Relaxed structures: P63/mmc MoS2(0001) on I-42d AgAlS2(101)

11 cells of MoS2(0001) on 3 of AgAlS2(101), with [1-100] along [010]; the film is strained by +3.8% and +1.0% in the plane and −0.7% along its normal. The learned potential PET-MAD placed the film on the substrate, for up to three pairs of terminations. DFT then relaxed up to 6 Å on each side of the interface, with the rest of the substrate held and the rest of the film rigid, and the same atoms of each slab alone.

The strained slab of P63/mmc MoS2(0001) alone (44 Mo and 88 S atoms), relaxed in r2SCAN+rVV10:
132
Lattice="5.7075 0 0 -2.8537 17.6342 0 0 0 34.56" pbc="T T F"
S 3.122 0.662 6.537
S 0.269 2.266 6.537
S 3.122 3.869 6.537
S 0.269 5.472 6.537
S 3.122 7.075 6.537
S 0.269 8.678 6.537
S 3.122 10.281 6.537
S 0.269 11.884 6.537
S 3.122 13.487 6.537
S 0.269 15.09 6.537
S -2.585 16.694 6.537
Mo 1.227 0.663 8.068
Mo 4.08 2.266 8.068
Mo 1.227 3.869 8.068
Mo 4.08 5.472 8.068
Mo 1.227 7.075 8.068
Mo 4.08 8.678 8.068
Mo 1.227 10.281 8.068
Mo -1.627 11.884 8.068
Mo 1.227 13.487 8.068
Mo -1.627 15.09 8.068
Mo 1.227 16.694 8.068
S 3.122 0.662 9.599
S 0.268 2.266 9.599
S 3.122 3.869 9.599
S 0.268 5.472 9.599
S 3.122 7.075 9.599
S 0.268 8.678 9.599
S 3.122 10.281 9.599
S 0.268 11.884 9.599
S 3.122 13.487 9.599
S 0.268 15.09 9.599
S -2.585 16.693 9.599
S 1.234 0.662 12.665
S 4.088 2.265 12.665
S 1.234 3.868 12.665
S 4.088 5.471 12.665
S 1.234 7.074 12.665
S 4.088 8.677 12.665
S 1.234 10.28 12.665
S -1.619 11.883 12.665
S 1.234 13.486 12.665
S -1.62 15.09 12.665
S 1.234 16.693 12.665
Mo 3.132 0.662 14.202
Mo 0.278 2.265 14.202
Mo 3.132 3.868 14.202
Mo 0.278 5.471 14.202
Mo 3.132 7.074 14.202
Mo 0.278 8.678 14.202
Mo 3.132 10.281 14.202
Mo 0.278 11.884 14.202
Mo 3.132 13.487 14.202
Mo 0.278 15.09 14.202
Mo -2.575 16.693 14.202
S 1.236 0.661 15.739
S 4.089 2.265 15.739
S 1.236 3.868 15.739
S 4.089 5.471 15.739
S 1.236 7.074 15.739
S 4.089 8.677 15.739
S 1.236 10.28 15.739
S -1.618 11.883 15.739
S 1.236 13.486 15.739
S -1.618 15.089 15.739
S 1.236 16.693 15.739
S 3.134 0.666 18.821
S 0.28 2.269 18.821
S 3.134 3.872 18.821
S 0.28 5.475 18.821
S 3.134 7.078 18.821
S 0.28 8.681 18.821
S 3.134 10.284 18.821
S 0.28 11.887 18.821
S 3.134 13.491 18.821
S 0.28 15.094 18.821
S -2.574 16.697 18.821
Mo 1.236 0.665 20.357
Mo 4.09 2.268 20.357
Mo 1.236 3.871 20.357
Mo 4.09 5.474 20.357
Mo 1.236 7.077 20.357
Mo 4.09 8.681 20.357
Mo 1.236 10.284 20.357
Mo -1.618 11.887 20.357
Mo 1.236 13.49 20.357
Mo -1.618 15.093 20.357
Mo 1.236 16.696 20.357
S 3.133 0.664 21.893
S 0.279 2.267 21.893
S 3.133 3.87 21.893
S 0.279 5.474 21.893
S 3.133 7.077 21.893
S 0.279 8.68 21.893
S 3.133 10.283 21.893
S 0.279 11.886 21.893
S 3.133 13.489 21.893
S 0.279 15.092 21.893
S -2.574 16.695 21.893
S 1.241 0.665 24.938
S 4.095 2.269 24.938
S 1.241 3.872 24.938
S 4.095 5.475 24.938
S 1.241 7.078 24.938
S 4.095 8.681 24.938
S 1.241 10.284 24.938
S -1.612 11.887 24.938
S 1.241 13.49 24.938
S -1.612 15.093 24.938
S 1.241 16.697 24.938
Mo 3.138 0.664 26.475
Mo 0.284 2.267 26.475
Mo 3.138 3.87 26.475
Mo 0.284 5.474 26.475
Mo 3.138 7.077 26.475
Mo 0.284 8.68 26.475
Mo 3.138 10.283 26.475
Mo 0.284 11.886 26.475
Mo 3.138 13.489 26.475
Mo 0.284 15.092 26.475
Mo -2.57 16.695 26.475
S 1.242 0.664 28.01
S 4.096 2.268 28.01
S 1.242 3.871 28.01
S 4.096 5.474 28.01
S 1.242 7.077 28.01
S 4.096 8.68 28.01
S 1.242 10.283 28.01
S -1.612 11.886 28.01
S 1.242 13.489 28.01
S -1.612 15.092 28.01
S 1.242 16.695 28.01

The interface (24 Ag, 24 Al, 44 Mo and 136 S atoms), relaxed in r2SCAN+rVV10:
228
Lattice="5.7075 0 0 -2.8537 17.6342 0 0 0 57.6" pbc="T T F"
S 2.004 2.576 7.285
S -0.85 8.454 7.285
S 2.004 14.332 7.285
Ag 0.199 1.154 7.762
Ag 3.052 7.032 7.762
Ag 0.199 12.91 7.762
Ag 0.299 3.887 8.543
Ag 3.152 9.765 8.543
Ag 0.299 15.643 8.543
S 4.156 0.287 9.091
S 1.302 6.165 9.091
S -1.552 12.043 9.091
Al 2.778 2.108 9.303
Al -0.076 7.986 9.303
Al 2.778 13.864 9.303
S 4.008 3.885 10.03
S 1.154 9.763 10.03
S -1.7 15.641 10.03
Al 2.858 5.718 10.681
Al 0.005 11.596 10.681
Al 2.858 17.474 10.681
S 1.434 1.535 11.067
S 4.288 7.413 11.067
S 1.434 13.291 11.067
Ag -0.021 3.453 11.904
Ag 2.833 9.331 11.904
Ag -0.021 15.209 11.904
S 1.679 5.259 12.539
S -1.175 11.137 12.539
S 1.679 17.015 12.539
Ag 2.854 1.197 13.163
Ag 0 7.075 13.163
Ag 2.854 12.953 13.163
S 4.281 3.135 14.007
S 1.427 9.013 14.007
S -1.427 14.891 14.007
Al 2.854 4.829 14.41
Al 0 10.707 14.41
Al 2.854 16.585 14.41
S 1.175 0.767 15.034
S 4.029 6.645 15.034
S 1.175 12.523 15.034
Al 0 2.583 15.658
Al 2.854 8.461 15.658
Al 0 14.339 15.658
S 1.427 4.276 16.061
S -1.427 10.154 16.061
S 1.427 16.032 16.061
Ag 2.854 0.336 16.905
Ag 0 6.214 16.905
Ag 2.854 12.092 16.905
S 4.532 2.152 17.529
S 1.678 8.03 17.529
S -1.175 13.908 17.529
Ag 2.854 3.968 18.153
Ag 0 9.846 18.153
Ag 2.854 15.724 18.153
S 1.427 0.028 18.996
S 4.281 5.906 18.996
S 1.427 11.784 18.996
Al 0 1.722 19.4
Al 2.854 7.6 19.4
Al 0 13.478 19.4
S 1.175 3.538 20.024
S 4.029 9.416 20.024
S 1.175 15.294 20.024
Al 0 5.353 20.647
Al 2.854 11.231 20.647
Al 0 17.11 20.647
S 4.263 1.185 21.054
S 1.409 7.063 21.053
S -1.45 12.945 21.052
Ag 2.815 3.125 21.97
Ag -0.042 9.001 21.973
Ag 2.796 14.877 21.985
S 4.548 4.92 22.515
S 1.689 10.798 22.512
S -1.172 16.674 22.506
Ag 5.51 0.636 23.211
Ag 2.66 6.511 23.205
Ag -0.21 12.377 23.203
S 1.283 2.643 23.939
S 4.125 8.525 23.935
S 1.247 14.393 23.943
Al -0.025 4.472 24.431
Al 2.818 10.357 24.432
Al -0.055 16.23 24.431
Al 3.157 2.276 25.042
Al 0.296 8.155 25.028
Al 3.117 14.034 25.056
S 4.053 0.28 25.239
S 1.21 6.168 25.241
S -1.66 12.053 25.246
S 4.168 3.95 25.948
S 1.302 9.823 25.943
S -1.604 15.737 25.924
S 2.719 1.004 28.87
S -0.131 2.595 28.881
S 2.696 4.205 28.89
S -0.144 5.803 28.872
S 2.715 7.409 28.863
S -0.149 9.004 28.872
S 2.734 10.623 28.87
S -0.121 12.222 28.856
S 2.73 13.826 28.856
S -0.109 15.43 28.88
S 2.724 17.038 28.875
Mo 0.827 0.999 30.412
Mo 3.676 2.604 30.406
Mo 0.812 4.204 30.415
Mo 3.669 5.809 30.404
Mo 0.819 7.408 30.399
Mo 3.672 9.014 30.401
Mo 0.83 10.617 30.388
Mo 3.692 12.222 30.393
Mo 0.836 13.822 30.399
Mo -2.016 15.43 30.393
Mo 0.833 17.032 30.408
S 2.724 0.999 31.938
S -0.14 2.599 31.944
S 2.713 4.207 31.94
S -0.144 5.813 31.937
S 2.712 7.413 31.932
S -0.135 9.017 31.926
S 2.722 10.623 31.927
S -0.123 12.217 31.925
S 2.734 13.824 31.922
S -0.124 15.423 31.934
S 2.729 17.023 31.936
S 0.865 1.001 35.029
S 3.719 2.604 35.029
S 0.865 4.207 35.029
S 3.719 5.81 35.029
S 0.865 7.413 35.029
S 3.719 9.016 35.029
S 0.865 10.619 35.029
S 3.719 12.222 35.029
S 0.865 13.825 35.029
S -1.989 15.429 35.029
S 0.865 17.032 35.029
Mo 2.763 1.001 36.566
Mo -0.091 2.604 36.566
Mo 2.763 4.207 36.566
Mo -0.091 5.81 36.566
Mo 2.763 7.413 36.566
Mo -0.091 9.017 36.566
Mo 2.763 10.62 36.566
Mo -0.091 12.223 36.566
Mo 2.763 13.826 36.566
Mo -0.091 15.429 36.566
Mo 2.763 17.032 36.566
S 0.866 1 38.103
S 3.72 2.604 38.103
S 0.866 4.207 38.103
S 3.72 5.81 38.103
S 0.866 7.413 38.103
S 3.72 9.016 38.103
S 0.866 10.619 38.103
S 3.72 12.222 38.103
S 0.866 13.825 38.103
S -1.987 15.428 38.103
S 0.866 17.032 38.103
S 2.764 1.005 41.185
S -0.089 2.608 41.185
S 2.764 4.211 41.185
S -0.089 5.814 41.185
S 2.764 7.417 41.185
S -0.089 9.02 41.185
S 2.764 10.623 41.185
S -0.089 12.226 41.185
S 2.764 13.83 41.185
S -0.089 15.433 41.185
S 2.764 17.036 41.185
Mo 0.867 1.004 42.721
Mo 3.721 2.607 42.721
Mo 0.867 4.21 42.721
Mo 3.721 5.813 42.721
Mo 0.867 7.416 42.721
Mo 3.721 9.02 42.721
Mo 0.867 10.623 42.721
Mo 3.721 12.226 42.721
Mo 0.867 13.829 42.721
Mo -1.987 15.432 42.721
Mo 0.867 17.035 42.721
S 2.764 1.003 44.257
S -0.09 2.606 44.257
S 2.764 4.21 44.257
S -0.09 5.813 44.257
S 2.764 7.416 44.257
S -0.09 9.019 44.257
S 2.764 10.622 44.257
S -0.09 12.225 44.257
S 2.764 13.828 44.257
S -0.09 15.431 44.257
S 2.764 17.034 44.257
S 0.872 1.004 47.302
S 3.726 2.607 47.302
S 0.872 4.211 47.302
S 3.726 5.814 47.302
S 0.872 7.417 47.302
S 3.726 9.02 47.302
S 0.872 10.623 47.302
S 3.726 12.226 47.302
S 0.872 13.829 47.302
S -1.982 15.432 47.302
S 0.872 17.035 47.302
Mo 2.769 1.003 48.839
Mo -0.085 2.606 48.839
Mo 2.769 4.21 48.839
Mo -0.085 5.813 48.839
Mo 2.769 7.416 48.839
Mo -0.085 9.019 48.839
Mo 2.769 10.622 48.839
Mo -0.085 12.225 48.839
Mo 2.769 13.828 48.839
Mo -0.085 15.431 48.839
Mo 2.769 17.034 48.839
S 0.873 1.003 50.374
S 3.726 2.607 50.374
S 0.873 4.21 50.374
S 3.726 5.813 50.374
S 0.873 7.416 50.374
S 3.726 9.019 50.374
S 0.873 10.622 50.374
S 3.726 12.225 50.374
S 0.873 13.828 50.374
S -1.981 15.431 50.374
S 0.873 17.035 50.374
